Relaxed surfaces of Ni3GaSb (P-6m2)

Miller indices refer to the conventional cell with roughly a = 4.0 Å, c = 5.1 Å. A slab's termination, or an adsorbate's site, needn't be the most stable one. Unless it was free, the lattice is the bulk crystal's, which may come from another functional.

A (11-20) slab (4 Ga, 12 Ni and 4 Sb atoms), relaxed in r2SCAN:
20
Lattice="5.0593 0 0 0 6.8871 0 0 0 20.2444" pbc="T T F"
Sb 2.53 2.191 7.048
Ni 0 2.365 7.068
Ga 0 4.711 7.06
Ni 1.221 0.043 7.356
Ni 3.838 0.043 7.356
Ga 0 1.16 9.11
Ni 1.259 3.398 9.088
Ni 3.8 3.398 9.088
Sb 2.53 5.687 9.143
Ni 0 5.702 9.16
Sb 2.53 2.244 11.102
Ni 0 2.258 11.085
Ga 0 4.603 11.135
Ni 1.259 6.842 11.157
Ni 3.8 6.842 11.157
Ni 1.221 3.487 12.889
Ni 3.838 3.487 12.889
Ga 0 1.268 13.184
Sb 2.53 5.634 13.197
Ni 0 5.808 13.176

A (11-20) slab with H added as an adsorbate (4 Ga, 1 H, 12 Ni and 4 Sb atoms), relaxed in r2SCAN with the first 10 atoms held:
21
Lattice="5.0593 0 0 0 6.8871 0 0 0 20.2444" pbc="T T F"
Sb 2.53 2.191 5.798
Ni 0 2.365 5.818
Ga 0 4.711 5.81
Ni 1.221 0.043 6.106
Ni 3.838 0.043 6.106
Ni 1.259 3.398 7.838
Ni 3.8 3.398 7.838
Ga 0 1.16 7.86
Ni 0 5.702 7.91
Sb 2.53 5.687 7.893
Ni 0 2.264 9.825
Sb 2.53 2.256 9.884
Ga 0 4.6 9.878
Ni 1.252 6.837 9.906
Ni 3.807 6.837 9.906
Ni 1.225 3.501 11.698
Ni 3.835 3.501 11.698
Ga 0.001 1.233 11.898
Sb 2.53 5.685 11.901
Ni 0 5.767 11.972
H 0 4.189 12.63

A (11-20) slab with H added as an adsorbate (4 Ga, 1 H, 12 Ni and 4 Sb atoms), relaxed in r2SCAN with the first 10 atoms held:
21
Lattice="5.0593 0 0 0 6.8871 0 0 0 20.2444" pbc="T T F"
Sb 2.53 2.191 5.798
Ni 0 2.365 5.818
Ga 0 4.711 5.81
Ni 1.221 0.043 6.106
Ni 3.838 0.043 6.106
Ni 1.259 3.398 7.838
Ni 3.8 3.398 7.838
Ga 0 1.16 7.86
Ni 0 5.702 7.91
Sb 2.53 5.687 7.893
Sb 2.53 2.231 9.785
Ni 0 2.263 9.84
Ga 0 4.586 9.898
Ni 1.255 6.85 9.893
Ni 3.804 6.85 9.893
Ni 1.257 3.415 11.715
Ni 3.802 3.415 11.715
Ga 0 1.248 11.941
Sb 2.53 5.662 11.918
Ni 0 5.792 11.901
H 2.53 2.825 12.502

A (11-20) slab with CH3 added as an adsorbate (1 C, 4 Ga, 3 H, 12 Ni and 4 Sb atoms), relaxed in r2SCAN with the first 10 atoms held:
24
Lattice="5.0593 0 0 0 6.8871 0 0 0 20.2444" pbc="T T F"
Sb 2.53 2.191 5.798
Ni 0 2.365 5.818
Ga 0 4.711 5.81
Ni 1.221 0.043 6.106
Ni 3.838 0.043 6.106
Ni 1.259 3.398 7.838
Ni 3.8 3.398 7.838
Ga 0 1.16 7.86
Ni 0 5.702 7.91
Sb 2.53 5.687 7.893
Sb 2.53 2.244 9.802
Ni 5.059 2.297 9.829
Ga 5.055 4.594 9.916
Ni 1.257 6.858 9.874
Ni 3.804 6.859 9.874
Ga 0.005 1.197 11.848
Ni 1.273 3.386 11.774
Ni 3.791 3.39 11.776
Sb 2.531 5.685 11.871
Ni 0.002 5.777 11.916
C 2.522 2.758 13.279
H 2.515 1.681 13.449
H 1.683 3.216 13.83
H 3.414 3.189 13.772

A (11-20) slab with CH3 added as an adsorbate (1 C, 4 Ga, 3 H, 12 Ni and 4 Sb atoms), relaxed in r2SCAN with the first 10 atoms held:
24
Lattice="5.0593 0 0 0 6.8871 0 0 0 20.2444" pbc="T T F"
Sb 2.53 2.191 5.798
Ni 0 2.365 5.818
Ga 0 4.711 5.81
Ni 1.221 0.043 6.106
Ni 3.838 0.043 6.106
Ni 1.259 3.398 7.838
Ni 3.8 3.398 7.838
Ga 0 1.16 7.86
Ni 0 5.702 7.91
Sb 2.53 5.687 7.893
Sb 2.53 2.223 9.823
Ga 0 4.525 9.813
Ni 0 2.163 9.91
Ni 1.254 6.821 9.941
Ni 3.805 6.821 9.941
Ni 1.236 3.51 11.564
Ni 3.823 3.51 11.564
Ni 0 5.704 11.837
Sb 2.53 5.632 11.929
Ga 0 1.256 12.031
C 0 1.205 14.018
H 0 0.191 14.414
H 0.887 1.734 14.368
H 4.172 1.734 14.368
